Relaxed structures from a DFT study of HfCp(NMe2)3 adsorbed on fluorinated β-Ga2O3(010), with 2.9 terminal F and 8.7 bridging F per nm²

They can include metastable forms and reference structures, such as a clean host or a free molecule. Learned potentials proposed many of the starting structures, and made any amorphous part.

A slab (C11F32Ga48H23HfN3O56), relaxed in r2SCAN+rVV10 with the first 48 atoms held:
174
Lattice="11.595 0 0 -2.9132 11.8541 0 0 0 34" pbc="T T F"
F 0.421 1.846 5.002
F 6.207 1.847 5.006
F 2.45 10.017 5.001
F 8.243 10.016 5
F 1.438 5.93 5.186
F 7.235 5.929 5.186
F 4.337 5.929 5.371
F 10.134 5.93 5.371
Ga 0.072 5.023 6.224
Ga 5.868 5.022 6.224
Ga 2.802 6.839 6.224
Ga 8.6 6.838 6.224
F 1.545 0.019 6.572
F 7.342 0.02 6.572
Ga 1.179 1.976 6.566
Ga 6.975 1.976 6.567
O 1.456 3.825 6.609
F 4.438 3.794 6.647
O 7.253 3.825 6.608
F 10.237 3.793 6.646
O 1.418 8.035 6.608
O 7.216 8.034 6.609
F -1.565 8.067 6.646
F 4.232 8.066 6.645
Ga 1.692 9.885 6.566
Ga 7.489 9.884 6.566
F 1.327 11.842 6.574
F 7.125 11.844 6.573
O 0.003 5.939 7.832
O 2.871 5.923 7.832
O 5.801 5.938 7.832
O 8.669 5.922 7.832
O 2.711 2.022 7.922
O 8.508 2.022 7.923
Ga 2.882 4.02 7.894
Ga 8.68 4.019 7.893
Ga -0.009 7.841 7.893
Ga 5.79 7.84 7.894
O 0.161 9.838 7.921
O 5.959 9.839 7.92
Ga 4.268 1.071 8.055
Ga 10.066 1.071 8.054
O 0.104 1.823 8.086
O 5.9 1.823 8.087
O 2.77 10.037 8.085
O 8.567 10.038 8.085
Ga -1.396 10.79 8.053
Ga 4.402 10.79 8.053
Ga -0.051 4.848 9.314
Ga 5.767 4.843 9.31
Ga 2.917 7.018 9.328
Ga 8.707 7.023 9.309
O 9.952 3.95 9.369
O 4.152 3.977 9.373
O -1.281 7.902 9.377
O 4.527 7.887 9.398
O 7.331 3.829 9.468
O 1.532 3.864 9.461
O 1.343 8.024 9.469
O 7.13 8.012 9.478
O 10.063 0.043 9.575
O 4.251 0.063 9.582
Ga 7.149 1.824 9.566
Ga 1.342 1.859 9.553
Ga 1.545 10.011 9.561
Ga 7.326 9.989 9.568
O -1.398 11.802 9.583
O 4.407 11.764 9.628
O 0.067 5.89 10.839
O 8.643 5.976 10.831
Ga 8.768 4.046 10.884
Ga 2.953 4.114 10.869
O 5.877 5.852 10.854
O 2.827 6.037 10.894
Ga -0.088 7.799 10.885
Ga 5.686 7.769 10.945
O 8.583 2.043 10.988
O 2.771 2.103 10.968
O 0.081 9.785 10.981
O 5.875 9.77 11.037
Ga 4.345 1.105 11.107
Ga 10.158 1.06 11.113
O 5.99 1.903 11.087
O 0.148 1.975 11.055
O 2.699 9.925 11.089
O 8.499 9.88 11.08
Ga -1.503 10.778 11.119
Ga 4.309 10.797 11.24
O 4.185 4.103 12.327
O 10.033 4.091 12.346
Ga 5.853 4.767 12.332
Ga 8.667 7.006 12.337
Ga 0.043 4.894 12.37
Ga 2.901 7.064 12.435
O -1.29 7.733 12.404
Ga 1.412 1.946 12.522
O 1.589 3.936 12.487
O 7.438 3.884 12.48
O 4.563 7.719 12.496
O 7.111 7.917 12.524
O 1.302 7.963 12.54
Ga 1.411 10.01 12.545
O 1.437 0.048 12.586
O 4.262 0.058 12.612
Ga 7.229 1.826 12.608
Ga 7.194 9.917 12.575
O 7.211 11.825 12.602
O 4.347 11.775 12.828
F 5.646 2.29 13.678
F -0.126 2.15 13.809
O 8.669 2.105 13.842
Ga 8.932 3.938 13.834
Ga 3.109 4.012 13.838
F 5.791 5.779 13.846
F 8.6 5.905 13.808
F 8.824 9.728 13.752
O -0.013 9.786 13.821
F 2.913 9.779 13.751
O 2.775 2.183 13.868
F 0.046 5.911 13.885
F 2.714 5.915 13.883
Ga -0.149 7.917 13.88
O 5.892 9.663 13.99
Ga 5.767 7.765 14.069
Ga 10.056 0.906 14.187
Ga 4.164 1.035 14.186
Ga -1.395 10.988 14.183
Ga 4.433 10.744 14.516
F 8.656 11.837 15.073
F 5.507 0.389 15.175
F 4.198 7.776 15.222
F 2.754 0.057 15.261
F 8.812 0.053 15.301
F 3.875 4.13 15.429
H 8.701 7.526 15.407
F 9.519 4.146 15.477
F -0.403 7.761 15.613
H 7.942 9.098 15.713
H 7.645 5.574 15.779
H 1.798 10.476 15.824
N 6.633 7.443 15.868
H 2.28 8.785 15.887
C 7.966 8.058 16.014
H 5.909 5.441 16.11
C 6.802 6.028 16.296
C 2.397 9.754 16.36
N 3.845 10.16 16.402
H 6.698 10.569 16.682
H 2.104 6.854 17.055
H 8.302 7.989 17.052
H 6.077 0.148 17.235
H 4.209 5.255 17.21
Hf 4.956 8.302 17.166
H 7.047 6.003 17.363
H 2.016 9.706 17.376
C 3.941 11.26 17.407
H 4.905 11.751 17.351
H 8.118 10.255 17.675
C 7.031 10.394 17.704
C 2.899 6.937 17.781
C 4.03 6.097 17.859
N 6.361 9.252 18.309
H 6.834 11.311 18.276
H 3.815 10.847 18.413
C 3.003 7.903 18.805
C 4.84 6.553 18.931
H 2.291 8.68 19.032
H 5.775 6.118 19.25
C 4.196 7.669 19.515
H 8.057 8.967 19.515
C 6.964 9.026 19.61
H 6.626 8.101 20.068
H 6.75 9.855 20.3
H 4.545 8.25 20.352

A slab (C11F32Ga48H23HfN3O56), relaxed in r2SCAN+rVV10 with the first 48 atoms held:
174
Lattice="11.595 0 0 -2.9132 11.8541 0 0 0 34" pbc="T T F"
F 0.421 1.846 5.002
F 6.207 1.847 5.006
F 2.45 10.017 5.001
F 8.243 10.016 5
F 1.438 5.93 5.186
F 7.235 5.929 5.186
F 4.337 5.929 5.371
F 10.134 5.93 5.371
Ga 0.072 5.023 6.224
Ga 5.868 5.022 6.224
Ga 2.802 6.839 6.224
Ga 8.6 6.838 6.224
F 1.545 0.019 6.572
F 7.342 0.02 6.572
Ga 1.179 1.976 6.566
Ga 6.975 1.976 6.567
O 1.456 3.825 6.609
F 4.438 3.794 6.647
O 7.253 3.825 6.608
F 10.237 3.793 6.646
O 1.418 8.035 6.608
O 7.216 8.034 6.609
F -1.565 8.067 6.646
F 4.232 8.066 6.645
Ga 1.692 9.885 6.566
Ga 7.489 9.884 6.566
F 1.327 11.842 6.574
F 7.125 11.844 6.573
O 0.003 5.939 7.832
O 2.871 5.923 7.832
O 5.801 5.938 7.832
O 8.669 5.922 7.832
O 2.711 2.022 7.922
O 8.508 2.022 7.923
Ga 2.882 4.02 7.894
Ga 8.68 4.019 7.893
Ga -0.009 7.841 7.893
Ga 5.79 7.84 7.894
O 0.161 9.838 7.921
O 5.959 9.839 7.92
Ga 4.268 1.071 8.055
Ga 10.066 1.071 8.054
O 0.104 1.823 8.086
O 5.9 1.823 8.087
O 2.77 10.037 8.085
O 8.567 10.038 8.085
Ga -1.396 10.79 8.053
Ga 4.402 10.79 8.053
Ga -0.035 4.837 9.307
Ga 5.753 4.844 9.329
Ga 2.903 7.009 9.319
Ga 8.724 7.012 9.315
O 4.143 3.976 9.404
O 9.951 3.962 9.379
O -1.28 7.913 9.371
O 4.517 7.877 9.375
O 7.329 3.842 9.468
O 1.542 3.85 9.479
O 1.341 8.03 9.469
O 7.138 7.992 9.459
O 4.264 0.095 9.627
O 10.067 0.055 9.582
Ga 1.346 1.87 9.564
Ga 7.127 1.856 9.562
Ga 1.524 10.035 9.566
Ga 7.33 9.998 9.551
O -1.392 11.813 9.576
O 4.422 11.804 9.572
O 0.029 5.888 10.828
O 8.61 5.976 10.844
Ga 8.759 4.066 10.889
O 5.841 5.82 10.9
O 2.791 6.004 10.87
Ga 5.715 7.742 10.872
Ga -0.093 7.818 10.886
O 2.794 2.089 11.032
O 8.59 2.084 10.981
Ga 2.986 4.087 10.953
O 5.901 9.748 10.962
O 0.092 9.818 10.988
Ga 10.17 1.083 11.117
O 5.967 1.948 11.089
O 0.17 1.976 11.068
O 8.525 9.874 11.053
O 2.687 9.963 11.082
Ga -1.486 10.792 11.113
Ga 4.334 10.755 11.088
Ga 4.361 1.067 11.233
Ga 0.006 4.856 12.331
O 4.486 7.746 12.335
O 9.959 4.142 12.414
Ga 5.763 4.794 12.441
Ga 8.641 6.97 12.376
Ga 2.819 7.075 12.361
O -1.354 7.787 12.356
Ga 7.25 1.86 12.549
O 1.553 3.929 12.525
O 7.37 3.907 12.54
O 4.101 4.134 12.519
O 7.085 7.915 12.496
O 1.253 8.001 12.482
Ga 7.265 9.91 12.519
O 1.447 0.022 12.602
Ga 1.47 1.923 12.565
Ga 1.454 10.039 12.606
O 4.424 11.814 12.576
O 7.226 11.807 12.577
O 4.324 0.088 12.818
F -0.166 2.11 13.708
F 3.04 9.578 13.69
F 5.764 2.12 13.773
O 8.675 2.079 13.821
F 0.133 6.01 13.757
Ga 5.566 7.851 13.842
Ga -0.24 7.956 13.838
F 8.804 9.715 13.825
Ga 8.814 3.947 13.887
F 5.924 5.926 13.907
F 8.625 5.956 13.895
F 2.88 6.054 13.875
O 5.905 9.681 13.855
O 0.018 9.789 13.861
O 2.778 2.157 13.976
Ga 2.867 4.051 14.073
Ga 4.518 10.836 14.146
Ga 10.041 0.864 14.176
Ga -1.398 10.973 14.206
Ga 4.266 1.09 14.51
F 3.148 11.599 15.011
F 11.537 0.034 15.082
H -0.064 4.545 15.123
F 5.869 11.802 15.253
F 2.636 -0.001 15.38
F 4.321 3.907 15.36
F 4.785 7.763 15.422
F -0.757 7.699 15.498
H 0.393 2.904 15.598
F 9.092 4.094 15.615
C 0.495 3.954 15.842
N 1.918 4.331 15.848
H 1.323 6.38 15.876
H 6.193 3.092 16.026
H 6.886 1.468 16.084
H 3.027 6.12 16.263
N 4.772 1.52 16.432
C 2.024 5.715 16.384
H 5.06 5.659 16.383
C 6.145 2.131 16.523
H 0.02 4.151 16.802
H 1.165 11.437 17.032
H 2.91 11.641 17.074
Hf 3.402 3.221 17.167
C 4.876 0.281 17.262
H 6.537 5.242 17.251
H 0.5 1.816 17.356
C 5.47 5.477 17.367
H 1.757 5.727 17.446
H 6.385 2.272 17.58
H 5.395 6.413 17.933
C 1.274 2.101 18.048
H 2.511 0.283 18.089
N 4.786 4.397 18.086
H 4.845 0.539 18.318
C 2.348 1.288 18.433
C 1.392 3.334 18.733
H 0.718 4.173 18.671
H 6.477 4.253 19.316
C 3.14 2.012 19.36
C 5.386 4.34 19.408
C 2.533 3.271 19.554
H 4.023 1.649 19.861
H 5.041 3.494 19.994
H 5.19 5.261 19.977
H 2.885 4.062 20.195

A slab (C11F32Ga48H23HfN3O56), relaxed in r2SCAN+rVV10 with the first 48 atoms held:
174
Lattice="11.595 0 0 -2.9132 11.8541 0 0 0 34" pbc="T T F"
F 0.421 1.846 5.002
F 6.207 1.847 5.006
F 2.45 10.017 5.001
F 8.243 10.016 5
F 1.438 5.93 5.186
F 7.235 5.929 5.186
F 4.337 5.929 5.371
F 10.134 5.93 5.371
Ga 0.072 5.023 6.224
Ga 5.868 5.022 6.224
Ga 2.802 6.839 6.224
Ga 8.6 6.838 6.224
F 1.545 0.019 6.572
F 7.342 0.02 6.572
Ga 1.179 1.976 6.566
Ga 6.975 1.976 6.567
O 1.456 3.825 6.609
F 4.438 3.794 6.647
O 7.253 3.825 6.608
F 10.237 3.793 6.646
O 1.418 8.035 6.608
O 7.216 8.034 6.609
F -1.565 8.067 6.646
F 4.232 8.066 6.645
Ga 1.692 9.885 6.566
Ga 7.489 9.884 6.566
F 1.327 11.842 6.574
F 7.125 11.844 6.573
O 0.003 5.939 7.832
O 2.871 5.923 7.832
O 5.801 5.938 7.832
O 8.669 5.922 7.832
O 2.711 2.022 7.922
O 8.508 2.022 7.923
Ga 2.882 4.02 7.894
Ga 8.68 4.019 7.893
Ga -0.009 7.841 7.893
Ga 5.79 7.84 7.894
O 0.161 9.838 7.921
O 5.959 9.839 7.92
Ga 4.268 1.071 8.055
Ga 10.066 1.071 8.054
O 0.104 1.823 8.086
O 5.9 1.823 8.087
O 2.77 10.037 8.085
O 8.567 10.038 8.085
Ga -1.396 10.79 8.053
Ga 4.402 10.79 8.053
Ga -0.05 4.843 9.311
Ga 5.763 4.848 9.317
Ga 2.919 7.019 9.324
Ga 8.714 7.024 9.306
O 9.951 3.947 9.37
O 4.152 3.977 9.377
O -1.277 7.909 9.377
O 4.529 7.89 9.403
Ga 1.35 1.867 9.545
O 7.321 3.824 9.476
O 1.538 3.867 9.455
O 1.351 8.033 9.473
O 7.13 8.002 9.47
O 10.063 0.039 9.567
O 4.253 0.082 9.611
Ga 7.13 1.826 9.576
Ga 1.542 10.027 9.568
Ga 7.321 9.983 9.552
O -1.398 11.811 9.57
O 4.412 11.768 9.619
O 0.061 5.897 10.825
O 8.63 5.961 10.818
Ga 8.764 4.038 10.884
Ga 2.958 4.112 10.879
O 5.864 5.846 10.872
O 2.849 6.039 10.892
Ga -0.079 7.809 10.887
Ga 5.695 7.764 10.949
O 0.139 1.997 11.035
O 8.579 2.048 10.986
O 2.77 2.098 10.975
O 0.087 9.799 10.984
O 5.885 9.766 11.014
O 8.516 9.857 11.048
Ga 10.157 1.068 11.092
O 5.986 1.874 11.114
O 2.684 9.969 11.11
Ga -1.501 10.78 11.094
Ga 4.335 1.088 11.185
Ga 4.322 10.788 11.212
Ga 8.664 6.981 12.327
O 1.582 3.98 12.443
O 4.193 4.052 12.356
O 10.007 4.107 12.363
Ga 5.838 4.774 12.36
Ga 0.02 4.909 12.359
Ga 2.897 7.091 12.412
O -1.293 7.705 12.395
Ga 1.392 1.954 12.497
O 7.402 3.852 12.511
O 4.558 7.753 12.504
O 7.112 7.901 12.498
O 1.297 7.974 12.528
Ga 7.237 9.914 12.528
O 1.433 0.043 12.553
Ga 7.236 1.816 12.617
Ga 1.409 10.043 12.581
O 7.248 11.824 12.565
O 4.258 0.102 12.759
O 4.405 11.763 12.798
F 8.822 9.69 13.727
F 5.743 2.052 13.812
O 8.69 2.07 13.849
F -0.131 2.195 13.784
Ga 3.05 4.037 13.836
F 8.532 5.87 13.782
O -0.018 9.762 13.81
F 2.912 9.841 13.768
O 2.659 2.227 13.865
Ga 8.901 3.912 13.853
F 5.768 5.813 13.863
F 0.057 5.906 13.891
F 2.732 5.966 13.871
Ga -0.161 7.904 13.874
O 5.97 9.662 13.935
Ga 5.774 7.791 14.064
Ga -1.414 10.956 14.139
Ga 10.121 0.905 14.155
Ga 4.023 1.117 14.344
Ga 4.562 10.752 14.417
F -2.895 11.843 15.023
H 8.6 7.237 15.289
F 4.242 8.122 15.273
F -0.284 11.85 15.266
F 6.134 11.803 15.292
F 3.831 4.205 15.402
F 9.374 4.169 15.522
F -0.541 7.756 15.585
H 8.167 8.909 15.687
H 7.126 5.464 15.935
N 6.587 7.528 15.899
F 4.575 1.378 15.982
C 8.022 7.868 15.957
H 2.33 9.209 15.961
H 1.84 10.914 15.96
H 3.415 6.328 16.248
H 5.417 5.763 16.259
N 3.939 10.599 16.284
C 6.424 6.144 16.422
C 2.505 10.18 16.41
H 6.226 0.763 16.546
H 1.855 6.903 16.846
H 7.918 0.482 16.938
C 6.926 0.063 16.988
H 8.429 7.693 16.953
C 2.872 6.605 17.141
Hf 5.079 8.732 17.128
H 6.649 6.118 17.493
H 2.256 10.132 17.473
H 8.089 9.844 17.632
H 2.786 5.707 17.764
N 3.522 7.68 17.898
H 3.722 11.78 18.031
C 7.215 9.644 18.229
H 6.193 11.59 18.175
C 6.2 10.568 18.505
H 7.477 7.526 18.878
H 1.707 7.988 18.894
C 6.889 8.43 18.879
C 2.769 7.837 19.131
C 5.233 9.936 19.327
C 5.679 8.618 19.576
H 3.095 8.688 19.721
H 4.344 10.399 19.726
H 2.829 6.934 19.755
H 5.176 7.872 20.168

A slab (C11F32Ga48H23HfN3O56), relaxed in r2SCAN+rVV10 with the first 48 atoms held:
174
Lattice="11.595 0 0 -2.9132 11.8541 0 0 0 34" pbc="T T F"
F 0.421 1.846 5.002
F 6.207 1.847 5.006
F 2.45 10.017 5.001
F 8.243 10.016 5
F 1.438 5.93 5.186
F 7.235 5.929 5.186
F 4.337 5.929 5.371
F 10.134 5.93 5.371
Ga 0.072 5.023 6.224
Ga 5.868 5.022 6.224
Ga 2.802 6.839 6.224
Ga 8.6 6.838 6.224
F 1.545 0.019 6.572
F 7.342 0.02 6.572
Ga 1.179 1.976 6.566
Ga 6.975 1.976 6.567
O 1.456 3.825 6.609
F 4.438 3.794 6.647
O 7.253 3.825 6.608
F 10.237 3.793 6.646
O 1.418 8.035 6.608
O 7.216 8.034 6.609
F -1.565 8.067 6.646
F 4.232 8.066 6.645
Ga 1.692 9.885 6.566
Ga 7.489 9.884 6.566
F 1.327 11.842 6.574
F 7.125 11.844 6.573
O 0.003 5.939 7.832
O 2.871 5.923 7.832
O 5.801 5.938 7.832
O 8.669 5.922 7.832
O 2.711 2.022 7.922
O 8.508 2.022 7.923
Ga 2.882 4.02 7.894
Ga 8.68 4.019 7.893
Ga -0.009 7.841 7.893
Ga 5.79 7.84 7.894
O 0.161 9.838 7.921
O 5.959 9.839 7.92
Ga 4.268 1.071 8.055
Ga 10.066 1.071 8.054
O 0.104 1.823 8.086
O 5.9 1.823 8.087
O 2.77 10.037 8.085
O 8.567 10.038 8.085
Ga -1.396 10.79 8.053
Ga 4.402 10.79 8.053
Ga -0.04 4.85 9.32
Ga 5.765 4.85 9.315
Ga 2.915 7.015 9.322
Ga 8.702 7.014 9.319
O 4.158 3.971 9.371
O 9.956 3.962 9.375
O -1.282 7.888 9.374
O 4.521 7.888 9.398
O 7.333 3.842 9.469
O 1.539 3.857 9.467
O 1.339 8.014 9.468
O 7.13 8.008 9.473
O 4.261 0.059 9.586
O 10.064 0.055 9.58
Ga 7.141 1.846 9.564
Ga 1.343 1.858 9.556
Ga 1.542 10.003 9.564
Ga 7.322 9.994 9.556
O -1.393 11.8 9.585
O 4.402 11.786 9.606
Ga 2.975 4.088 10.877
Ga 8.779 4.064 10.892
O 0.074 5.872 10.859
O 5.852 5.869 10.857
O 2.829 6.01 10.876
O 8.611 5.978 10.851
Ga -0.104 7.784 10.887
Ga 5.684 7.783 10.942
O 2.78 2.088 10.973
O 8.588 2.072 10.982
O 0.083 9.773 10.985
O 5.877 9.774 10.979
Ga 4.355 1.09 11.121
Ga 10.163 1.082 11.114
O 5.973 1.946 11.083
O 0.165 1.976 11.07
O 2.709 9.892 11.085
O 8.501 9.889 11.069
Ga -1.493 10.773 11.121
Ga 4.311 10.785 11.178
O 4.209 4.071 12.343
O 10.021 4.128 12.379
Ga 5.847 4.811 12.351
Ga 0.056 4.878 12.398
Ga 2.85 7.042 12.398
Ga 8.618 6.987 12.381
O -1.34 7.727 12.368
Ga 1.44 1.913 12.542
O 1.605 3.916 12.528
O 7.422 3.898 12.504
O 4.499 7.741 12.492
O 1.262 7.944 12.531
O 7.072 7.933 12.529
Ga 7.217 9.946 12.541
O 1.454 0.014 12.606
O 4.295 0.006 12.605
O 10.14 0 12.601
Ga 7.239 1.889 12.577
Ga 1.422 9.958 12.557
O 4.322 11.845 12.703
F -0.105 2.149 13.817
O 2.852 2.11 13.843
O 8.674 2.115 13.837
F 5.67 2.195 13.777
F 5.818 5.835 13.84
F 2.918 9.73 13.793
F 8.795 9.717 13.78
O 5.806 9.759 13.788
Ga 3.125 3.954 13.851
Ga 8.922 3.959 13.877
F 0.099 5.942 13.899
F 2.823 5.918 13.855
F 8.557 5.921 13.877
Ga -0.265 7.906 13.877
O -0.001 9.752 13.854
Ga 5.65 7.892 14.017
Ga 4.235 0.927 14.21
Ga 10.067 0.916 14.202
Ga -1.39 10.954 14.213
Ga 4.42 10.896 14.332
F 5.659 0.098 15.097
F -2.898 11.846 15.077
F 2.844 0.01 15.268
F 8.81 0.034 15.284
F 3.713 4.109 15.499
F 9.569 4.127 15.495
F -1.022 7.768 15.456
H 8 7.899 15.585
H 1.811 7.815 15.816
N 5.868 7.729 15.913
H 7.154 9.433 15.915
H 1.868 6.046 15.951
F 4.262 10.031 15.983
H 6.856 5.833 16.05
H 5.083 5.776 16.213
C 7.189 8.371 16.155
C 5.974 6.353 16.44
C 1.876 6.976 16.525
H 1.366 10.386 16.795
H 0.959 6.993 17.131
H 7.434 8.246 17.209
N 3.083 7.078 17.317
H 6.09 6.424 17.526
H 6.26 0.113 17.685
H 3.21 5.01 17.688
Hf 4.008 8.846 17.654
C 1.911 10.257 17.719
H 6.319 10.483 17.941
C 3.186 5.96 18.235
C 2.955 11.101 18.197
H 0.983 8.45 18.614
C 1.709 9.244 18.677
H 4.106 6.015 18.82
C 6.484 9.892 18.85
H 2.335 5.929 18.935
N 5.629 8.718 18.885
H 7.549 9.623 18.862
C 3.394 10.596 19.431
C 2.65 9.423 19.715
H 6.305 10.553 19.712
H 4.183 11.006 20.041
H 5.055 7.199 20.223
C 5.74 8.046 20.159
H 6.756 7.661 20.317
H 2.76 8.796 20.588
H 5.513 8.724 20.999
